Relaxed surfaces of Ti5Ga2C3 (R-3m)

Miller indices refer to the conventional cell with roughly a = 3.1 Å, c = 47.7 Å. A slab's termination, or an adsorbate's site, needn't be the most stable one. Unless it was free, the lattice is the bulk crystal's, which may come from another functional.

A (0001) slab with O added as an adsorbate (C9Ga6OTi15), relaxed in r2SCAN with the first 21 atoms held:
31
Lattice="0 5.3248 0 -4.6115 2.6624 0 0 0 28.3165" pbc="T T F"
Ga 0 0 6.139
Ga -1.537 2.662 6.139
Ga -3.074 5.325 6.139
Ti -1.537 0.887 8.297
Ti -3.074 3.55 8.297
Ti 0 3.55 8.297
C -3.074 1.775 9.376
C 0 1.775 9.376
C -1.537 4.437 9.376
Ti 0 0 10.67
Ti -1.537 2.662 10.67
Ti -3.074 5.325 10.67
C -1.537 0.887 11.965
C -3.074 3.55 11.965
C 0 3.55 11.965
Ti -3.074 1.775 13.033
Ti 0 1.775 13.033
Ti -1.537 4.437 13.033
Ga 0 0 15.241
Ga -1.537 2.662 15.241
Ga -3.074 5.325 15.241
Ti -3.074 1.775 17.437
Ti 0 1.775 17.437
Ti -1.537 4.437 17.356
C -3.068 3.553 18.571
C -0.006 3.553 18.571
C -1.537 6.205 18.571
Ti -1.537 2.796 19.747
Ti -2.959 5.258 19.747
Ti -0.115 5.258 19.747
O -1.537 4.437 20.831

A (0001) slab with O added as an adsorbate (C9Ga6OTi15), relaxed in r2SCAN with the first 21 atoms held:
31
Lattice="0 5.3248 0 -4.6115 2.6624 0 0 0 28.3165" pbc="T T F"
Ga 0 0 6.139
Ga -1.537 2.662 6.139
Ga -3.074 5.325 6.139
Ti -1.537 0.887 8.297
Ti -3.074 3.55 8.297
Ti 0 3.55 8.297
C -3.074 1.775 9.376
C 0 1.775 9.376
C -1.537 4.437 9.376
Ti 0 0 10.67
Ti -1.537 2.662 10.67
Ti -3.074 5.325 10.67
C -1.537 0.887 11.965
C -3.074 3.55 11.965
C 0 3.55 11.965
Ti -3.074 1.775 13.033
Ti 0 1.775 13.033
Ti -1.537 4.437 13.033
Ga 0 0 15.241
Ga -1.537 2.662 15.241
Ga -3.074 5.325 15.241
Ti -3.122 1.803 17.437
Ti -1.537 4.382 17.437
Ti -4.563 4.465 17.437
C -1.537 0.887 18.388
C -3.074 3.55 18.666
C 0 3.55 18.666
Ti -0.117 0.067 19.72
Ti -1.537 2.528 19.72
Ti -2.958 5.392 19.72
O -1.537 0.887 20.864
